Relaxed structures from a DFT study of Ta(CH3)Cl adsorbed on Al-terminated Al3Ta(110)

They can include metastable forms and reference structures, such as a clean host or a free molecule. Learned potentials proposed many of the starting structures, and made any amorphous part.

A slab (Al66CClH3Ta19), relaxed in rev-vdW-DF2 with the first 48 atoms held:
90
Lattice="10.8783 0 0 -2.7196 12.8247 0 0 0 25" pbc="T T F"
Al 1.36 2.138 6
Al 4.079 2.138 6
Al 6.799 2.138 6
Al 9.518 2.138 6
Al -1.36 6.412 6
Al 1.36 6.412 6
Al 4.079 6.412 6
Al 6.799 6.412 6
Al -1.36 10.687 6
Al 1.36 10.687 6
Al 4.079 10.687 6
Al 6.799 10.687 6
Al 0 0 7.36
Ta 2.72 0 7.36
Al 5.439 0 7.36
Ta 8.159 0 7.36
Ta 0 4.275 7.36
Al 2.72 4.275 7.36
Ta 5.439 4.275 7.36
Al 8.159 4.275 7.36
Al 0 8.55 7.36
Ta 2.72 8.55 7.36
Al 5.439 8.55 7.36
Ta 8.159 8.55 7.36
Al 1.36 2.138 8.72
Al 4.079 2.138 8.72
Al 6.799 2.138 8.72
Al 9.518 2.138 8.72
Al -1.36 6.412 8.72
Al 1.36 6.412 8.72
Al 4.079 6.412 8.72
Al 6.799 6.412 8.72
Al -1.36 10.687 8.72
Al 1.36 10.687 8.72
Al 4.079 10.687 8.72
Al 6.799 10.687 8.72
Ta 0 0 10.079
Al 2.72 0 10.079
Ta 5.439 0 10.079
Al 8.159 0 10.079
Al 0 4.275 10.079
Ta 2.72 4.275 10.079
Al 5.439 4.275 10.079
Ta 8.159 4.275 10.079
Ta 0 8.55 10.079
Al 2.72 8.55 10.079
Ta 5.439 8.55 10.079
Al 8.159 8.55 10.079
Al 1.357 2.135 11.414
Al 4.075 2.138 11.414
Al 6.794 2.14 11.414
Al 9.515 2.137 11.414
Al 1.362 6.412 11.411
Al 4.079 6.414 11.405
Al 6.799 6.407 11.441
Al 9.519 6.407 11.425
Al -1.36 10.693 11.427
Al 1.362 10.688 11.41
Al 4.079 10.685 11.407
Al 6.8 10.693 11.44
Ta 8.165 8.549 12.705
Ta -0.007 4.279 12.795
Ta 5.427 4.286 12.79
Ta 2.724 8.55 12.789
Ta -0.007 12.814 12.793
Ta 5.429 12.821 12.792
Al 5.429 0.01 13.001
Al 2.71 4.266 12.999
Al 8.151 4.283 12.992
Al 0.004 8.549 12.969
Al 5.448 8.551 12.995
Al 8.152 12.816 12.991
Al 4.052 6.4 14.048
Al 4.053 10.701 14.049
Al 1.353 2.135 14.057
Al 4.072 2.138 14.055
Al 6.787 2.14 14.058
Al 9.507 2.136 14.058
Al 1.355 6.41 14.058
Al 9.503 6.401 14.116
Al -1.376 10.696 14.118
Al 1.356 10.688 14.057
Al 6.781 6.367 14.171
Al 6.78 10.736 14.171
Ta 8.018 8.551 15.417
H 5.218 8.556 16.306
C 6.253 8.556 16.679
Cl -1.06 8.539 16.918
H 6.377 7.663 17.327
H 6.378 9.45 17.327

A slab (Al66CClH3Ta19), relaxed in rev-vdW-DF2 with the first 48 atoms held:
90
Lattice="10.8783 0 0 -2.7196 12.8247 0 0 0 25" pbc="T T F"
Al 1.36 2.138 6
Al 4.079 2.138 6
Al 6.799 2.138 6
Al 9.518 2.138 6
Al -1.36 6.412 6
Al 1.36 6.412 6
Al 4.079 6.412 6
Al 6.799 6.412 6
Al -1.36 10.687 6
Al 1.36 10.687 6
Al 4.079 10.687 6
Al 6.799 10.687 6
Al 0 0 7.36
Ta 2.72 0 7.36
Al 5.439 0 7.36
Ta 8.159 0 7.36
Ta 0 4.275 7.36
Al 2.72 4.275 7.36
Ta 5.439 4.275 7.36
Al 8.159 4.275 7.36
Al 0 8.55 7.36
Ta 2.72 8.55 7.36
Al 5.439 8.55 7.36
Ta 8.159 8.55 7.36
Al 1.36 2.138 8.72
Al 4.079 2.138 8.72
Al 6.799 2.138 8.72
Al 9.518 2.138 8.72
Al -1.36 6.412 8.72
Al 1.36 6.412 8.72
Al 4.079 6.412 8.72
Al 6.799 6.412 8.72
Al -1.36 10.687 8.72
Al 1.36 10.687 8.72
Al 4.079 10.687 8.72
Al 6.799 10.687 8.72
Ta 0 0 10.079
Al 2.72 0 10.079
Ta 5.439 0 10.079
Al 8.159 0 10.079
Al 0 4.275 10.079
Ta 2.72 4.275 10.079
Al 5.439 4.275 10.079
Ta 8.159 4.275 10.079
Ta 0 8.55 10.079
Al 2.72 8.55 10.079
Ta 5.439 8.55 10.079
Al 8.159 8.55 10.079
Al 1.359 2.132 11.44
Al 4.079 2.139 11.406
Al 6.797 2.136 11.41
Al 9.518 2.132 11.427
Al -1.36 6.418 11.425
Al 1.36 6.418 11.441
Al 4.08 6.411 11.405
Al 6.797 6.413 11.411
Al -1.357 10.688 11.414
Al 1.364 10.685 11.414
Al 4.084 10.687 11.414
Al 6.802 10.689 11.414
Ta -0.007 4.276 12.705
Ta 2.73 0.004 12.792
Ta 8.165 0.011 12.793
Ta 5.435 4.275 12.789
Ta 2.732 8.538 12.791
Ta 8.166 8.546 12.795
Al 0.007 0.009 12.991
Al 2.71 4.273 12.994
Al 8.155 4.276 12.969
Al 0.008 8.542 12.992
Al 5.449 8.558 13
Al 2.73 12.815 13.001
Al 4.106 2.123 14.049
Al 4.107 6.424 14.049
Al 6.803 2.137 14.057
Al 9.535 2.128 14.119
Al -1.344 6.423 14.116
Al 6.804 6.414 14.058
Al -1.348 10.688 14.058
Al 1.372 10.685 14.058
Al 4.087 10.686 14.055
Al 6.806 10.689 14.057
Al 1.379 2.089 14.171
Al 1.378 6.458 14.17
Ta 0.141 4.274 15.417
H 2.942 4.265 16.303
C 1.907 4.267 16.677
Cl 9.22 4.292 16.919
H 1.781 3.374 17.326
H 1.785 5.161 17.325

A slab (Al66CClH3Ta19), relaxed in rev-vdW-DF2 with the first 48 atoms held:
90
Lattice="10.8783 0 0 -2.7196 12.8247 0 0 0 25" pbc="T T F"
Al 1.36 2.138 6
Al 4.079 2.138 6
Al 6.799 2.138 6
Al 9.518 2.138 6
Al -1.36 6.412 6
Al 1.36 6.412 6
Al 4.079 6.412 6
Al 6.799 6.412 6
Al -1.36 10.687 6
Al 1.36 10.687 6
Al 4.079 10.687 6
Al 6.799 10.687 6
Al 0 0 7.36
Ta 2.72 0 7.36
Al 5.439 0 7.36
Ta 8.159 0 7.36
Ta 0 4.275 7.36
Al 2.72 4.275 7.36
Ta 5.439 4.275 7.36
Al 8.159 4.275 7.36
Al 0 8.55 7.36
Ta 2.72 8.55 7.36
Al 5.439 8.55 7.36
Ta 8.159 8.55 7.36
Al 1.36 2.138 8.72
Al 4.079 2.138 8.72
Al 6.799 2.138 8.72
Al 9.518 2.138 8.72
Al -1.36 6.412 8.72
Al 1.36 6.412 8.72
Al 4.079 6.412 8.72
Al 6.799 6.412 8.72
Al -1.36 10.687 8.72
Al 1.36 10.687 8.72
Al 4.079 10.687 8.72
Al 6.799 10.687 8.72
Ta 0 0 10.079
Al 2.72 0 10.079
Ta 5.439 0 10.079
Al 8.159 0 10.079
Al 0 4.275 10.079
Ta 2.72 4.275 10.079
Al 5.439 4.275 10.079
Ta 8.159 4.275 10.079
Ta 0 8.55 10.079
Al 2.72 8.55 10.079
Ta 5.439 8.55 10.079
Al 8.159 8.55 10.079
Al 1.357 2.141 11.417
Al 4.075 2.135 11.418
Al 6.796 2.136 11.412
Al 9.514 2.137 11.413
Al -1.361 6.413 11.391
Al 1.359 6.401 11.415
Al 4.079 6.409 11.438
Al 6.8 6.409 11.408
Al -1.356 10.689 11.413
Al 4.081 10.699 11.407
Al 6.803 10.692 11.408
Al 1.363 10.688 11.466
Ta 2.734 8.534 12.722
Ta -0.01 4.299 12.795
Ta 5.43 4.276 12.799
Ta 8.159 8.551 12.783
Ta -0.008 12.818 12.798
Ta 5.435 12.822 12.783
Al 5.432 0.001 12.992
Al 10.872 0.009 13.006
Al 2.711 4.281 13.016
Al 8.144 4.263 12.998
Al 0.003 8.55 12.992
Al 5.448 8.566 12.962
Al 6.786 6.413 14.05
Al 9.459 6.399 14.004
Al 1.35 2.139 14.061
Al 4.069 2.135 14.063
Al 6.8 2.135 14.055
Al 9.516 2.146 14.053
Al 4.062 6.404 14.131
Al -1.378 10.694 14.062
Al 4.076 10.738 14.068
Al 6.8 10.693 14.053
Al 1.315 6.367 14.16
Al 1.358 10.714 14.246
Ta 2.608 8.5 15.367
H 0.578 6.243 16.354
C 1.089 7.222 16.389
H 0.309 7.96 16.66
Cl 4.405 8.968 16.803
H 1.803 7.123 17.239

A slab (Al66CClH3Ta19), relaxed in rev-vdW-DF2 with the first 48 atoms held:
90
Lattice="10.8783 0 0 -2.7196 12.8247 0 0 0 25" pbc="T T F"
Al 1.36 2.138 6
Al 4.079 2.138 6
Al 6.799 2.138 6
Al 9.518 2.138 6
Al -1.36 6.412 6
Al 1.36 6.412 6
Al 4.079 6.412 6
Al 6.799 6.412 6
Al -1.36 10.687 6
Al 1.36 10.687 6
Al 4.079 10.687 6
Al 6.799 10.687 6
Al 0 0 7.36
Ta 2.72 0 7.36
Al 5.439 0 7.36
Ta 8.159 0 7.36
Ta 0 4.275 7.36
Al 2.72 4.275 7.36
Ta 5.439 4.275 7.36
Al 8.159 4.275 7.36
Al 0 8.55 7.36
Ta 2.72 8.55 7.36
Al 5.439 8.55 7.36
Ta 8.159 8.55 7.36
Al 1.36 2.138 8.72
Al 4.079 2.138 8.72
Al 6.799 2.138 8.72
Al 9.518 2.138 8.72
Al -1.36 6.412 8.72
Al 1.36 6.412 8.72
Al 4.079 6.412 8.72
Al 6.799 6.412 8.72
Al -1.36 10.687 8.72
Al 1.36 10.687 8.72
Al 4.079 10.687 8.72
Al 6.799 10.687 8.72
Ta 0 0 10.079
Al 2.72 0 10.079
Ta 5.439 0 10.079
Al 8.159 0 10.079
Al 0 4.275 10.079
Ta 2.72 4.275 10.079
Al 5.439 4.275 10.079
Ta 8.159 4.275 10.079
Ta 0 8.55 10.079
Al 2.72 8.55 10.079
Ta 5.439 8.55 10.079
Al 8.159 8.55 10.079
Al 1.364 2.135 11.414
Al 4.084 2.137 11.414
Al 6.802 2.139 11.414
Al 9.521 2.138 11.414
Al 1.36 6.414 11.407
Al 4.077 6.411 11.41
Al 6.799 6.407 11.427
Al 9.518 6.407 11.44
Al -1.36 10.693 11.441
Al 1.36 10.685 11.405
Al 4.077 10.688 11.411
Al 6.799 10.693 11.425
Ta 8.152 8.551 12.705
Ta 0.01 4.279 12.792
Ta 5.446 4.285 12.793
Ta 2.715 8.55 12.789
Ta 0.012 12.813 12.79
Ta 5.447 12.821 12.795
Al 5.449 0.009 13
Al 2.73 4.265 13.001
Al 8.165 4.284 12.99
Al -0.009 8.548 12.994
Al 5.435 8.551 12.969
Al -2.712 12.818 12.992
Al 1.386 6.398 14.049
Al 1.387 10.699 14.048
Al 1.372 2.135 14.058
Al 4.087 2.136 14.055
Al 6.806 2.139 14.057
Al 9.53 2.139 14.058
Al 4.083 6.412 14.056
Al 6.815 6.403 14.118
Al 4.084 10.689 14.057
Al 6.814 10.698 14.116
Al -1.341 6.364 14.171
Al -1.341 10.733 14.169
Ta 8.297 8.549 15.417
H 0.219 8.55 16.31
C -0.817 8.548 16.68
Cl 6.498 8.565 16.919
H -0.942 7.654 17.328
H -0.944 9.441 17.33

A slab (Al66CClH3Ta19), relaxed in rev-vdW-DF2 with the first 48 atoms held:
90
Lattice="10.8783 0 0 -2.7196 12.8247 0 0 0 25" pbc="T T F"
Al 1.36 2.138 6
Al 4.079 2.138 6
Al 6.799 2.138 6
Al 9.518 2.138 6
Al -1.36 6.412 6
Al 1.36 6.412 6
Al 4.079 6.412 6
Al 6.799 6.412 6
Al -1.36 10.687 6
Al 1.36 10.687 6
Al 4.079 10.687 6
Al 6.799 10.687 6
Al 0 0 7.36
Ta 2.72 0 7.36
Al 5.439 0 7.36
Ta 8.159 0 7.36
Ta 0 4.275 7.36
Al 2.72 4.275 7.36
Ta 5.439 4.275 7.36
Al 8.159 4.275 7.36
Al 0 8.55 7.36
Ta 2.72 8.55 7.36
Al 5.439 8.55 7.36
Ta 8.159 8.55 7.36
Al 1.36 2.138 8.72
Al 4.079 2.138 8.72
Al 6.799 2.138 8.72
Al 9.518 2.138 8.72
Al -1.36 6.412 8.72
Al 1.36 6.412 8.72
Al 4.079 6.412 8.72
Al 6.799 6.412 8.72
Al -1.36 10.687 8.72
Al 1.36 10.687 8.72
Al 4.079 10.687 8.72
Al 6.799 10.687 8.72
Ta 0 0 10.079
Al 2.72 0 10.079
Ta 5.439 0 10.079
Al 8.159 0 10.079
Al 0 4.275 10.079
Ta 2.72 4.275 10.079
Al 5.439 4.275 10.079
Ta 8.159 4.275 10.079
Ta 0 8.55 10.079
Al 2.72 8.55 10.079
Ta 5.439 8.55 10.079
Al 8.159 8.55 10.079
Al 1.361 2.135 11.415
Al 4.08 2.139 11.414
Al 6.803 2.14 11.412
Al 9.523 2.139 11.415
Al 1.366 6.399 11.438
Al 4.08 6.419 11.409
Al 6.797 6.417 11.399
Al 9.509 6.399 11.418
Al 1.363 10.692 11.405
Al 4.078 10.686 11.411
Al 6.796 10.682 11.413
Al -1.369 10.696 11.461
Al -0.013 8.534 12.741
Ta 2.729 0.007 12.783
Ta 8.165 0.004 12.797
Ta -0.002 4.272 12.789
Ta 5.443 4.273 12.791
Ta 8.142 8.539 12.785
Ta 2.711 8.56 12.798
Al 5.446 0.017 12.993
Al 2.721 4.286 13.011
Al 8.166 4.291 13.024
Al 5.428 8.558 13.02
Al -2.706 12.8 13.025
Al 9.528 2.14 14.05
Al 4.093 6.415 14.047
Al 6.775 6.427 14.014
Al 1.344 10.721 14.04
Al 4.092 10.691 14.047
Al 6.798 10.675 14.05
Al 1.362 2.141 14.057
Al 4.074 2.14 14.05
Al 6.803 2.141 14.052
Al -1.323 6.446 14.138
Al 1.355 6.429 14.138
Al -1.299 10.599 14.205
Ta 0.119 8.485 15.399
H 8.854 6.284 16.267
C -1.349 7.153 16.391
H 8.875 7.957 16.79
H -0.619 6.835 17.164
Cl 1.385 9.109 17.232
